Relaxed structures from a DFT study of these cases:
- HfI4 adsorbed on a full inhibitor layer of acetic acid (bound by AcOH + OH* → C2H3O2* + H2O; 6.7 per nm²) on amorphous HfO2 with 6.7 OH per nm²
- HfI4 adsorbed on a full inhibitor layer of acetic acid (bound by AcOH + OH* → C2H3O2* + H2O; 6.7 per nm²), less one molecule per cell, on amorphous HfO2 with 6.7 OH per nm²
- the reaction [C2H3O2]* + HfI4 → I* + [C2H3O2]HfI3* at a full inhibitor layer of acetic acid (bound by AcOH + OH* → C2H3O2* + H2O; 6.7 per nm²), less one molecule per cell, on amorphous HfO2 with 6.7 OH per nm²
- the reaction O-H* + HfI4 → O-HfI3* + HI at a full inhibitor layer of acetic acid (bound by AcOH + OH* → C2H3O2* + H2O; 6.7 per nm²), less one molecule per cell, on amorphous HfO2 with 6.7 OH per nm²

They can include metastable forms and reference structures, such as a clean host or a free molecule. Learned potentials proposed many of the starting structures, and made any amorphous part.

A slab (C16H30Hf29I4O71), relaxed in r2SCAN+rVV10 with the first 49 atoms held:
150
Lattice="11.0452 0 0 -0.3012 10.8186 0 0 0 32.5" pbc="T T F"
H 3.936 6.808 6
O 4.147 7.473 6.655
H 0.503 1.544 7.021
H 2.618 3.776 7.005
O 1.034 0.885 7.479
O 1.971 3.436 7.627
H 6.892 8.544 7.691
O 1.544 9.102 7.869
O 9.528 8.735 8.066
Hf 3.057 7.979 8.209
H 4.377 10.627 8.22
O 2.018 6.307 8.3
O 4.565 9.685 8.312
O 6.901 8.257 8.61
Hf -0.088 9.996 8.559
O 10.165 4.413 8.75
Hf 2.333 1.742 8.914
O 4.261 1.958 8.916
Hf 1.026 4.792 8.981
H 6.879 6.044 8.958
O 9.872 0.572 9.287
O 6.962 5.309 9.578
O 7.571 2.533 9.751
Hf 8.725 8.243 9.782
O 1.72 0.124 9.932
Hf 5.617 9.168 10.042
O 1.548 3.061 10.13
Hf 8.717 4.309 10.109
O 3.958 7.954 10.117
Hf 5.618 2.347 10.356
O 9.403 6.454 10.389
O 10.53 9.066 10.431
O 5.564 0.263 10.567
Hf 8.797 1.012 10.78
O 7.66 9.826 10.836
O 0.983 5.385 10.872
O 5.046 4.194 10.951
O 6.887 7.56 10.973
O 9.74 2.813 11.216
Hf 6.206 5.764 11.69
O 1.466 8.172 11.661
Hf 0.733 10.249 11.7
Hf -0.152 6.857 11.828
Hf 0.517 3.438 11.92
O 7.726 4.499 11.956
O 4.279 2.079 12.061
O 6.846 1.814 12.203
Hf 3.387 7.977 12.179
O 5.192 9.052 12.168
O 9.96 0.154 12.211
O 0.987 1.478 12.322
O 4.183 6.11 12.332
O 10.294 5.022 12.568
O 2.813 10.167 12.561
Hf 5.18 0.303 12.675
Hf 4.027 4.008 12.707
O 9.401 8.086 12.789
Hf 7.4 8.686 12.767
O 2.128 3.835 13.281
O 6.773 6.824 13.452
O 6.677 10.449 13.514
Hf 7.383 3.121 13.656
O 0.413 9.871 13.693
O 5.637 4.099 13.757
Hf 10.683 1.026 13.917
O 0.447 6.821 13.903
O 10.91 3.084 14.164
O 3.02 8.111 14.229
O 8.754 1.69 14.254
Hf 10.25 5.091 14.533
O 4.296 0.443 14.558
Hf 2.226 10.062 14.651
O 8.262 4.652 14.785
Hf 10.155 8.607 14.892
O 7.934 8.716 14.865
O 1.494 1.125 15.038
Hf 7.892 0.088 15.248
Hf 1.731 3.12 15.188
O 3.454 5.475 15.233
O 6.511 1.802 15.304
O 9.602 10.547 15.284
Hf 7.45 6.673 15.368
O 9.458 6.734 15.396
Hf 1.884 6.83 15.386
O 0.872 4.948 15.69
O 1.054 8.667 15.795
O 3.66 2.933 15.953
O 5.654 7.749 16.048
O 5.737 9.97 16.15
Hf 4.891 1.294 16.313
O 6.256 5.188 16.53
C 5.517 8.823 16.687
O 3.013 10.491 16.709
Hf 4.023 4.785 16.932
H 8.393 3.028 17.103
O 9.672 8.679 17.078
O 0.983 2.76 17.224
C 6.617 4.147 17.192
O 8.124 0.455 17.357
O 2.815 6.629 17.41
O 7.927 7.3 17.4
O 5.67 3.375 17.524
H 8.645 4.761 17.477
C 8.003 3.898 17.637
H 0.694 0.139 17.73
C 2.784 0.243 17.761
O 0.658 6.766 17.766
C 8.893 8.034 17.812
O 6.079 0.916 18.114
C 5.148 8.754 18.13
O 3.393 1.232 18.208
C 1.467 3.318 18.233
O 2.498 4.076 18.176
C 1.779 6.741 18.247
H 1.144 9.46 18.193
C 7.301 0.678 18.299
H 4.544 7.878 18.33
C 1.215 10.538 18.321
H 4.702 9.665 18.511
H 7.978 3.661 18.705
H 6.092 8.594 18.665
O 4.839 5.55 18.824
C 9.067 8.118 19.297
H 1.407 0.026 19.36
H 0.045 2.392 19.531
C 0.828 3.144 19.567
H 9.858 8.814 19.567
H 8.853 0.364 19.742
C 7.812 0.672 19.704
C 2.063 6.86 19.706
H 9.311 7.124 19.68
H 4.228 3.23 19.828
H 8.131 8.425 19.772
H 0.389 4.097 19.875
H 2.847 7.596 19.896
C 5.156 5.174 19.974
H 7.71 1.675 20.129
H 2.434 5.9 20.071
H 1.153 7.12 20.242
H 7.197 0.012 20.319
H 1.583 2.878 20.308
C 4.768 3.847 20.539
O 5.838 5.946 20.723
H 5.68 3.34 20.867
H 4.174 4.011 21.442
I 8.66 4.555 21.516
I 5.272 8.88 22.019
Hf 6.879 6.617 22.33
I 9.015 8.118 23.165
I 5.74 5.46 24.449

A slab (C16H30Hf29I4O71), relaxed in r2SCAN+rVV10 with the first 49 atoms held:
150
Lattice="11.0452 0 0 -0.3012 10.8186 0 0 0 32.5" pbc="T T F"
H 3.936 6.808 6
O 4.147 7.473 6.655
H 0.503 1.544 7.021
H 2.618 3.776 7.005
O 1.034 0.885 7.479
O 1.971 3.436 7.627
H 6.892 8.544 7.691
O 1.544 9.102 7.869
O 9.528 8.735 8.066
Hf 3.057 7.979 8.209
H 4.377 10.627 8.22
O 2.018 6.307 8.3
O 4.565 9.685 8.312
O 6.901 8.257 8.61
Hf -0.088 9.996 8.559
O 10.165 4.413 8.75
Hf 2.333 1.742 8.914
O 4.261 1.958 8.916
Hf 1.026 4.792 8.981
H 6.879 6.044 8.958
O 9.872 0.572 9.287
O 6.962 5.309 9.578
O 7.571 2.533 9.751
Hf 8.725 8.243 9.782
O 1.72 0.124 9.932
Hf 5.617 9.168 10.042
O 1.548 3.061 10.13
Hf 8.717 4.309 10.109
O 3.958 7.954 10.117
Hf 5.618 2.347 10.356
O 9.403 6.454 10.389
O 10.53 9.066 10.431
O 5.564 0.263 10.567
Hf 8.797 1.012 10.78
O 7.66 9.826 10.836
O 0.983 5.385 10.872
O 5.046 4.194 10.951
O 6.887 7.56 10.973
O 9.74 2.813 11.216
Hf 6.206 5.764 11.69
O 1.466 8.172 11.661
Hf 0.733 10.249 11.7
Hf -0.152 6.857 11.828
Hf 0.517 3.438 11.92
O 7.726 4.499 11.956
O 4.279 2.079 12.061
O 6.846 1.814 12.203
Hf 3.387 7.977 12.179
O 5.192 9.052 12.168
O 9.968 0.153 12.208
O 0.991 1.481 12.329
O 4.175 6.11 12.333
O 10.296 5.021 12.574
O 2.811 10.172 12.56
Hf 5.181 0.303 12.672
Hf 4.024 4.003 12.702
O 9.402 8.085 12.788
Hf 7.402 8.682 12.768
O 2.13 3.851 13.299
O 6.775 6.82 13.45
O 6.677 10.45 13.506
Hf 7.377 3.124 13.662
O 5.637 4.116 13.743
O 0.414 9.865 13.697
Hf 10.682 1.022 13.918
O 0.442 6.823 13.899
O 8.753 1.686 14.245
O 10.906 3.081 14.17
O 3.029 8.131 14.224
O 4.282 0.47 14.548
Hf 10.254 5.092 14.539
Hf 2.224 10.065 14.65
O 8.261 4.647 14.795
Hf 10.152 8.598 14.899
O 7.933 8.714 14.864
O 1.487 1.114 15.052
Hf 7.893 0.091 15.237
Hf 1.721 3.108 15.202
O 6.505 1.828 15.298
O 3.519 5.56 15.306
O 9.602 10.541 15.285
Hf 7.438 6.659 15.369
O 9.448 6.73 15.4
Hf 1.907 6.83 15.359
O 0.893 4.954 15.678
O 1.047 8.638 15.811
O 3.652 2.978 15.948
O 5.644 7.765 16.002
O 5.734 9.988 16.115
Hf 4.874 1.33 16.297
O 6.24 5.196 16.566
C 5.483 8.841 16.628
O 3.023 10.473 16.693
Hf 3.982 4.82 17.01
H 8.341 3.034 17.106
O 9.657 8.663 17.106
O 0.976 2.769 17.232
C 6.577 4.16 17.247
O 8.117 0.446 17.334
O 2.602 6.613 17.433
O 7.896 7.298 17.402
O 5.616 3.411 17.591
H 8.611 4.742 17.555
H 0.695 0.133 17.74
C 2.784 0.245 17.729
C 7.961 3.88 17.686
C 8.881 8.002 17.826
O 0.446 6.622 17.938
C 5.025 8.756 18.045
O 6.072 0.914 18.081
O 3.373 1.257 18.144
H 4.17 8.088 18.109
O 2.48 4.061 18.23
H 1.161 9.455 18.19
C 7.275 0.6 18.272
C 1.448 3.307 18.261
C 1.596 6.695 18.32
C 1.229 10.534 18.315
H 4.819 9.721 18.495
H 5.845 8.258 18.57
H 7.928 3.585 18.739
O 4.785 5.74 18.82
C 9.076 8.01 19.316
H 1.443 0.028 19.354
H -0.02 2.383 19.505
C 0.798 3.094 19.584
H 9.318 6.994 19.633
H 9.883 8.68 19.601
H 8.784 0.08 19.693
C 7.746 0.399 19.673
C 1.976 6.892 19.752
H 8.149 8.298 19.815
H 0.418 4.052 19.95
H 2.776 7.626 19.852
C 4.958 5.519 20.045
H 7.629 1.332 20.23
H 2.338 5.946 20.165
H 6.805 10.49 20.174
H 1.543 2.756 20.306
H 1.106 7.2 20.326
H 5.26 7.603 20.475
O 4.794 4.366 20.554
C 5.38 6.633 20.946
H 6.432 6.472 21.204
I 4.281 0.791 21.517
I 7.713 3.722 21.804
H 4.809 6.586 21.876
Hf 4.972 3.265 22.32
I 2.61 4.543 22.978
I 5.576 2.881 24.942

A slab (C16H30Hf29I4O71), relaxed in r2SCAN+rVV10 with the first 49 atoms held:
150
Lattice="11.0452 0 0 -0.3012 10.8186 0 0 0 32.5" pbc="T T F"
H 3.936 6.808 6
O 4.147 7.473 6.655
H 0.503 1.544 7.021
H 2.618 3.776 7.005
O 1.034 0.885 7.479
O 1.971 3.436 7.627
H 6.892 8.544 7.691
O 1.544 9.102 7.869
O 9.528 8.735 8.066
Hf 3.057 7.979 8.209
H 4.377 10.627 8.22
O 2.018 6.307 8.3
O 4.565 9.685 8.312
O 6.901 8.257 8.61
Hf -0.088 9.996 8.559
O 10.165 4.413 8.75
Hf 2.333 1.742 8.914
O 4.261 1.958 8.916
Hf 1.026 4.792 8.981
H 6.879 6.044 8.958
O 9.872 0.572 9.287
O 6.962 5.309 9.578
O 7.571 2.533 9.751
Hf 8.725 8.243 9.782
O 1.72 0.124 9.932
Hf 5.617 9.168 10.042
O 1.548 3.061 10.13
Hf 8.717 4.309 10.109
O 3.958 7.954 10.117
Hf 5.618 2.347 10.356
O 9.403 6.454 10.389
O 10.53 9.066 10.431
O 5.564 0.263 10.567
Hf 8.797 1.012 10.78
O 7.66 9.826 10.836
O 0.983 5.385 10.872
O 5.046 4.194 10.951
O 6.887 7.56 10.973
O 9.74 2.813 11.216
Hf 6.206 5.764 11.69
O 1.466 8.172 11.661
Hf 0.733 10.249 11.7
Hf -0.152 6.857 11.828
Hf 0.517 3.438 11.92
O 7.726 4.499 11.956
O 4.279 2.079 12.061
O 6.846 1.814 12.203
Hf 3.387 7.977 12.179
O 5.192 9.052 12.168
O 9.964 0.151 12.209
O 0.987 1.479 12.324
O 4.178 6.11 12.332
O 10.295 5.021 12.572
O 2.812 10.171 12.563
Hf 5.18 0.302 12.676
Hf 4.025 4.007 12.705
O 9.401 8.084 12.788
Hf 7.4 8.686 12.768
O 2.128 3.841 13.292
O 6.772 6.824 13.449
O 6.674 10.449 13.518
Hf 7.378 3.119 13.663
O 0.415 9.865 13.696
O 5.635 4.104 13.752
Hf 10.68 1.023 13.917
O 0.445 6.82 13.898
O 10.906 3.08 14.168
O 3.029 8.122 14.224
O 8.751 1.686 14.252
Hf 10.25 5.089 14.537
O 4.295 0.446 14.559
Hf 2.224 10.064 14.654
O 8.262 4.647 14.786
Hf 10.153 8.599 14.896
O 7.935 8.716 14.862
O 1.49 1.117 15.04
Hf 1.722 3.112 15.194
Hf 7.894 0.088 15.251
O 6.507 1.816 15.306
O 3.488 5.514 15.255
O 9.602 10.544 15.282
Hf 7.441 6.67 15.366
O 9.451 6.73 15.397
Hf 1.899 6.827 15.359
O 0.88 4.951 15.688
O 1.054 8.641 15.808
O 3.653 2.947 15.959
O 5.642 7.762 16.019
O 5.75 9.982 16.159
Hf 4.885 1.307 16.313
O 6.239 5.193 16.525
C 5.487 8.829 16.664
O 3.012 10.493 16.704
Hf 3.991 4.802 16.963
H 8.381 3.067 17.089
O 9.656 8.684 17.075
O 0.977 2.752 17.226
C 6.596 4.168 17.211
O 8.135 0.48 17.354
O 2.654 6.579 17.417
O 7.897 7.319 17.388
H 8.62 4.79 17.506
O 5.646 3.408 17.564
C 7.985 3.918 17.649
H 0.707 0.126 17.776
C 2.795 0.231 17.769
C 8.853 8.065 17.805
O 0.51 6.691 17.939
O 6.089 0.945 18.103
H 4.066 8.184 18.085
C 5.002 8.739 18.069
O 3.403 1.219 18.216
C 1.462 3.286 18.249
O 2.497 4.036 18.212
H 1.165 9.434 18.189
C 7.313 0.717 18.293
C 1.662 6.684 18.322
C 1.239 10.51 18.342
H 4.892 9.705 18.549
H 5.72 8.123 18.617
H 7.967 3.654 18.71
O 4.813 5.636 18.794
C 8.976 8.2 19.29
H 1.149 10.791 19.39
H 0 2.371 19.511
C 0.821 3.08 19.578
H 9.748 8.915 19.565
H 8.878 0.493 19.739
C 7.82 0.736 19.698
H 9.226 7.222 19.708
H 8.017 8.508 19.717
C 2.062 6.808 19.758
H 4.249 3.355 19.891
H 0.438 4.038 19.94
C 5.17 5.304 19.949
H 2.907 7.486 19.886
H 7.647 1.724 20.133
H 2.38 5.826 20.115
H 7.246 0.029 20.304
H 1.569 2.734 20.294
H 1.21 7.138 20.349
C 4.781 4.007 20.577
O 5.889 6.1 20.634
H 5.687 3.519 20.948
H 4.168 4.219 21.458
I 8.678 4.677 21.529
I 5.216 8.972 21.99
Hf 6.885 6.748 22.292
I 8.988 8.293 23.124
I 5.738 5.584 24.406

A slab (C16H30Hf28O71), relaxed in r2SCAN+rVV10 with the first 49 atoms held:
145
Lattice="11.0452 0 0 -0.3012 10.8186 0 0 0 30" pbc="T T F"
H 3.936 6.808 6
O 4.147 7.473 6.655
H 0.503 1.544 7.021
H 2.618 3.776 7.005
O 1.034 0.885 7.479
O 1.971 3.436 7.627
H 6.892 8.544 7.691
O 1.544 9.102 7.87
O 9.528 8.735 8.066
Hf 3.057 7.979 8.209
H 4.377 10.627 8.22
O 2.018 6.307 8.3
O 4.565 9.685 8.312
O 6.901 8.257 8.61
Hf -0.088 9.996 8.559
O 10.165 4.413 8.75
Hf 2.333 1.742 8.914
O 4.261 1.958 8.916
Hf 1.026 4.792 8.981
H 6.879 6.044 8.958
O 9.872 0.572 9.287
O 6.962 5.309 9.578
O 7.571 2.533 9.751
Hf 8.725 8.243 9.782
O 1.72 0.124 9.932
Hf 5.617 9.168 10.042
O 1.548 3.061 10.13
Hf 8.717 4.309 10.109
O 3.958 7.954 10.117
Hf 5.618 2.347 10.356
O 9.403 6.454 10.389
O 10.53 9.066 10.431
O 5.564 0.263 10.567
Hf 8.797 1.012 10.78
O 7.66 9.826 10.836
O 0.983 5.385 10.872
O 5.046 4.194 10.951
O 6.887 7.56 10.973
O 9.74 2.813 11.216
Hf 6.206 5.764 11.69
O 1.466 8.172 11.661
Hf 0.733 10.249 11.7
Hf -0.152 6.857 11.828
Hf 0.517 3.438 11.92
O 7.726 4.499 11.956
O 4.279 2.079 12.061
O 6.846 1.814 12.203
Hf 3.387 7.977 12.179
O 5.192 9.052 12.168
O 9.961 0.152 12.212
O 0.987 1.479 12.329
O 4.175 6.109 12.336
O 10.295 5.02 12.57
O 2.808 10.177 12.562
Hf 5.179 0.301 12.674
Hf 4.026 4.001 12.701
O 9.401 8.084 12.787
Hf 7.403 8.684 12.77
O 2.131 3.851 13.3
O 6.776 6.821 13.446
O 6.671 10.449 13.52
Hf 7.379 3.122 13.661
O 5.634 4.102 13.748
O 0.411 9.863 13.699
Hf 10.673 1.02 13.92
O 0.447 6.821 13.893
O 10.902 3.079 14.163
O 3.034 8.141 14.221
O 8.744 1.681 14.259
Hf 10.257 5.093 14.535
O 4.286 0.459 14.558
Hf 2.221 10.065 14.652
O 8.266 4.645 14.781
Hf 10.152 8.596 14.904
O 7.937 8.717 14.862
O 1.482 1.112 15.046
Hf 1.719 3.105 15.197
Hf 7.886 0.08 15.253
O 6.503 1.814 15.317
O 3.529 5.577 15.328
Hf 1.92 6.824 15.345
O 9.599 10.543 15.298
Hf 7.436 6.651 15.366
O 9.449 6.727 15.397
O 0.896 4.955 15.673
O 1.047 8.627 15.815
O 3.632 2.958 15.974
O 5.644 7.757 15.986
O 5.745 9.975 16.16
Hf 4.867 1.331 16.307
O 6.25 5.174 16.535
C 5.485 8.814 16.643
O 3.002 10.508 16.704
H 8.39 3.112 16.967
Hf 3.959 4.822 17.047
O 9.668 8.662 17.108
O 0.908 2.763 17.203
C 6.584 4.155 17.23
O 8.113 0.46 17.377
O 2.515 6.618 17.428
O 7.879 7.329 17.367
O 5.618 3.412 17.591
C 7.977 3.864 17.644
H 8.589 4.765 17.616
H 0.669 0.183 17.658
C 2.758 0.254 17.75
C 8.845 8.037 17.813
H 4.042 8.154 18.034
C 4.986 8.695 18.045
O 6.054 0.929 18.105
O 0.403 6.483 18.123
H 1.074 9.485 18.123
O 3.362 1.23 18.224
C 1.348 3.337 18.227
O 2.405 4.045 18.234
C 7.272 0.683 18.296
C 1.164 10.56 18.268
C 1.57 6.685 18.379
H 4.881 9.655 18.538
H 5.692 8.047 18.574
H 7.958 3.465 18.657
O 4.682 5.627 18.803
H 1.328 0.041 19.305
C 8.987 8.096 19.306
H 10.893 2.44 19.456
C 0.596 3.227 19.513
H 9.675 7.295 19.583
H 9.43 9.043 19.609
C 7.748 0.633 19.719
H 0.098 4.186 19.684
C 2.065 7.055 19.744
H 2.436 8.083 19.724
H 8.833 0.682 19.768
C 5.439 5.179 19.782
H 8.035 7.908 19.799
O 6.61 5.488 19.911
H 2.91 6.423 20.009
H 4.568 3.283 20.184
H 7.119 10.504 20.155
H 7.288 1.435 20.295
H 1.287 3.054 20.337
H 1.258 6.977 20.468
C 4.749 4.219 20.722
H 3.774 4.6 21.027
H 5.37 4.025 21.593

A slab (C16H30Hf29I4O71), relaxed in r2SCAN+rVV10 with the first 49 atoms held:
150
Lattice="11.0452 0 0 -0.3012 10.8186 0 0 0 32.5" pbc="T T F"
H 3.936 6.808 6
O 4.147 7.473 6.655
H 0.503 1.544 7.021
H 2.618 3.776 7.005
O 1.034 0.885 7.479
O 1.971 3.436 7.627
H 6.892 8.544 7.691
O 1.544 9.102 7.869
O 9.528 8.735 8.066
Hf 3.057 7.979 8.209
H 4.377 10.627 8.22
O 2.018 6.307 8.3
O 4.565 9.685 8.312
O 6.901 8.257 8.61
Hf -0.088 9.996 8.559
O 10.165 4.413 8.75
Hf 2.333 1.742 8.914
O 4.261 1.958 8.916
Hf 1.026 4.792 8.981
H 6.879 6.044 8.958
O 9.872 0.572 9.287
O 6.962 5.309 9.578
O 7.571 2.533 9.751
Hf 8.725 8.243 9.782
O 1.72 0.124 9.932
Hf 5.617 9.168 10.042
O 1.548 3.061 10.13
Hf 8.717 4.309 10.109
O 3.958 7.954 10.117
Hf 5.618 2.347 10.356
O 9.403 6.454 10.389
O 10.53 9.066 10.431
O 5.564 0.263 10.567
Hf 8.797 1.012 10.78
O 7.66 9.826 10.836
O 0.983 5.385 10.872
O 5.046 4.194 10.951
O 6.887 7.56 10.973
O 9.74 2.813 11.216
Hf 6.206 5.764 11.69
O 1.466 8.172 11.661
Hf 0.733 10.249 11.7
Hf -0.152 6.857 11.828
Hf 0.517 3.438 11.92
O 7.726 4.499 11.956
O 4.279 2.079 12.061
O 6.846 1.814 12.203
Hf 3.387 7.977 12.179
O 5.192 9.052 12.168
O 9.938 0.157 12.232
O 0.966 1.476 12.334
O 4.171 6.106 12.336
O 2.796 10.176 12.548
O 10.294 5.013 12.558
Hf 5.183 0.307 12.667
Hf 4.007 4.004 12.725
O 9.41 8.08 12.799
Hf 7.406 8.685 12.766
O 2.118 3.806 13.355
O 6.785 6.818 13.44
O 6.68 10.447 13.511
Hf 7.377 3.111 13.663
O 0.397 9.873 13.703
O 5.625 4.075 13.765
Hf 10.669 1.025 13.939
O 0.483 6.794 13.86
O 10.896 3.086 14.204
O 3.055 8.159 14.212
O 8.738 1.683 14.293
O 4.251 0.485 14.521
Hf 10.27 5.09 14.523
Hf 2.219 10.076 14.644
O 8.288 4.654 14.743
Hf 10.152 8.611 14.903
O 7.94 8.708 14.868
O 1.495 1.113 15.067
O 3.541 5.548 15.207
Hf 7.852 0.069 15.267
O 6.472 1.772 15.3
Hf 1.674 3.12 15.311
Hf 7.472 6.651 15.35
Hf 1.945 6.836 15.294
O 9.585 10.544 15.327
O 9.488 6.73 15.403
O 0.872 5.01 15.733
O 1.029 8.608 15.792
O 3.609 2.993 16.03
O 5.645 7.66 15.988
O 5.71 9.882 16.068
Hf 4.797 1.314 16.279
O 6.372 5.128 16.481
C 5.492 8.748 16.613
O 3.093 10.313 16.65
H 8.456 2.991 16.936
Hf 4.168 4.868 16.904
O 0.77 2.769 17.202
C 6.686 4.081 17.162
O 9.709 8.619 17.154
O 7.944 0.32 17.412
O 2.54 6.644 17.359
O 7.907 7.297 17.383
H 10.688 0.451 17.466
O 5.714 3.348 17.487
H 8.708 4.662 17.509
C 8.068 3.784 17.582
C 8.869 7.997 17.848
C 2.612 10.774 17.786
C 5.073 8.658 18.039
O 5.882 0.845 18.059
O 3.214 1.125 18.057
H 4.208 8.007 18.132
H 0.97 9.488 18.104
O 2.508 4.654 18.238
C 2.003 5.806 18.194
C 7.077 0.543 18.315
C 0.533 2.216 18.304
C 10.654 1.062 18.367
H 9.653 1.489 18.432
H 4.88 9.618 18.499
H 8.061 3.425 18.613
O 4.951 5.694 18.625
H 0.381 7.1 18.555
H 5.887 8.144 18.557
C 1.829 9.873 18.661
H 0.082 5.368 18.949
H 2.443 9.005 18.915
C 0.805 6.185 18.963
H 10.808 0.476 19.27
C 8.968 8.05 19.347
O 1.002 2.673 19.393
H 1.535 10.385 19.573
H 9.151 7.043 19.732
H 9.76 8.719 19.678
C 7.474 0.476 19.752
C 4.601 6.111 19.823
H 8.011 8.365 19.765
H 8.088 10.729 19.896
H 1.099 6.348 20.004
O 3.548 6.696 20.036
H 7.651 1.497 20.114
H 6.654 0.077 20.348
H 6.428 5.233 20.582
C 5.607 5.867 20.913
I 9.488 3.82 21.125
I 3.851 2.306 21.152
H 6.002 6.829 21.248
Hf 1.154 2.875 21.396
H 5.104 5.414 21.768
I 0.423 0.544 22.552
I 1.655 5.045 22.967

A slab (C14H28Hf29I4O70), relaxed in r2SCAN+rVV10 with the first 49 atoms held:
145
Lattice="11.0452 0 0 -0.3012 10.8186 0 0 0 32.5" pbc="T T F"
H 3.936 6.808 6
O 4.147 7.473 6.655
H 0.503 1.544 7.021
H 2.618 3.776 7.005
O 1.034 0.885 7.479
O 1.971 3.436 7.627
H 6.892 8.544 7.691
O 1.544 9.102 7.869
O 9.528 8.735 8.066
Hf 3.057 7.979 8.209
H 4.377 10.627 8.22
O 2.018 6.307 8.3
O 4.565 9.685 8.312
O 6.901 8.257 8.61
Hf -0.088 9.996 8.559
O 10.165 4.413 8.75
Hf 2.333 1.742 8.914
O 4.261 1.958 8.916
Hf 1.026 4.792 8.981
H 6.879 6.044 8.958
O 9.872 0.572 9.287
O 6.962 5.309 9.578
O 7.571 2.533 9.751
Hf 8.725 8.243 9.782
O 1.72 0.124 9.932
Hf 5.617 9.168 10.042
O 1.548 3.061 10.13
Hf 8.717 4.309 10.109
O 3.958 7.954 10.117
Hf 5.618 2.347 10.356
O 9.403 6.454 10.389
O 10.53 9.066 10.431
O 5.564 0.263 10.567
Hf 8.797 1.012 10.78
O 7.66 9.826 10.836
O 0.983 5.385 10.872
O 5.046 4.194 10.951
O 6.887 7.56 10.973
O 9.74 2.813 11.216
Hf 6.206 5.764 11.69
O 1.466 8.172 11.661
Hf 0.733 10.249 11.7
Hf -0.152 6.857 11.828
Hf 0.517 3.438 11.92
O 7.726 4.499 11.956
O 4.279 2.079 12.061
O 6.846 1.814 12.203
Hf 3.387 7.977 12.179
O 5.192 9.052 12.168
O 9.976 0.178 12.215
O 1.001 1.497 12.33
O 4.172 6.111 12.333
O 2.799 10.16 12.545
O 10.299 5.014 12.574
Hf 5.201 0.303 12.66
Hf 4.012 3.999 12.676
O 9.394 8.093 12.785
Hf 7.391 8.682 12.78
O 2.135 3.886 13.33
O 6.759 6.826 13.469
O 6.681 10.457 13.511
Hf 7.349 3.119 13.691
O 5.606 4.136 13.735
O 0.4 9.895 13.685
Hf 10.72 1.05 13.934
O 0.429 6.82 13.899
O 8.775 1.707 14.222
O 10.957 3.097 14.226
O 3.004 8.105 14.229
O 4.299 0.372 14.529
Hf 10.231 5.082 14.544
Hf 2.208 10.046 14.627
O 8.256 4.632 14.791
Hf 10.117 8.604 14.862
O 7.928 8.746 14.871
O 1.56 1.17 15.044
Hf 7.929 0.122 15.224
O 6.478 1.821 15.242
Hf 1.771 3.185 15.261
O 9.628 10.562 15.3
Hf 7.408 6.605 15.389
O 9.421 6.731 15.383
Hf 1.849 6.845 15.391
O 3.387 5.527 15.46
O 0.814 4.998 15.756
O 0.987 8.675 15.761
O 3.786 2.898 16.003
O 5.663 7.873 16.069
O 5.811 10.08 16.227
Hf 4.893 1.206 16.252
O 6.242 5.202 16.501
O 3.035 10.35 16.681
C 5.677 8.903 16.755
Hf 4.309 4.704 16.95
O 9.692 8.618 17.117
H 6.855 4.736 17.157
O 8.194 0.672 17.287
O 1.086 2.753 17.273
O 7.914 7.272 17.41
O 1.924 7.032 17.572
H 0.719 0.145 17.658
C 2.807 0.136 17.712
C 8.915 7.942 17.824
O 6.178 1.287 18.027
O 2.553 4.172 18.149
H 1.084 9.417 18.109
O 3.448 1.104 18.161
C 7.408 1.057 18.196
O 3.955 6.378 18.204
C 1.584 3.37 18.252
C 5.569 8.877 18.25
C 1.208 10.489 18.253
C 2.81 6.871 18.443
O 7.469 4.174 18.538
H 5.571 7.862 18.626
H 4.663 9.406 18.557
O 5.265 3.873 18.67
H 6.41 9.439 18.66
C 6.425 4.058 19.196
C 9.168 7.889 19.309
H 1.101 10.8 19.292
H 8.624 2.118 19.546
C 8.002 1.221 19.564
H 0.304 2.324 19.617
C 0.985 3.172 19.61
H 9.498 6.878 19.56
H 9.933 8.607 19.597
H 8.647 0.369 19.785
H 0.429 4.076 19.873
C 2.525 7.279 19.855
H 8.243 8.067 19.861
H 1.532 7.711 19.954
H 3.284 7.992 20.184
H 7.233 1.333 20.324
H 1.781 3.042 20.342
H 2.623 6.397 20.492
C 6.443 4.179 20.698
H 6.019 5.153 20.954
H 7.457 4.12 21.088
H 5.804 3.422 21.151
I 4.252 0.521 21.33
I 0.14 9.729 22.497
Hf 2.676 10.049 23.266
I 3.828 7.676 23.672
I 3.055 0.643 25.522
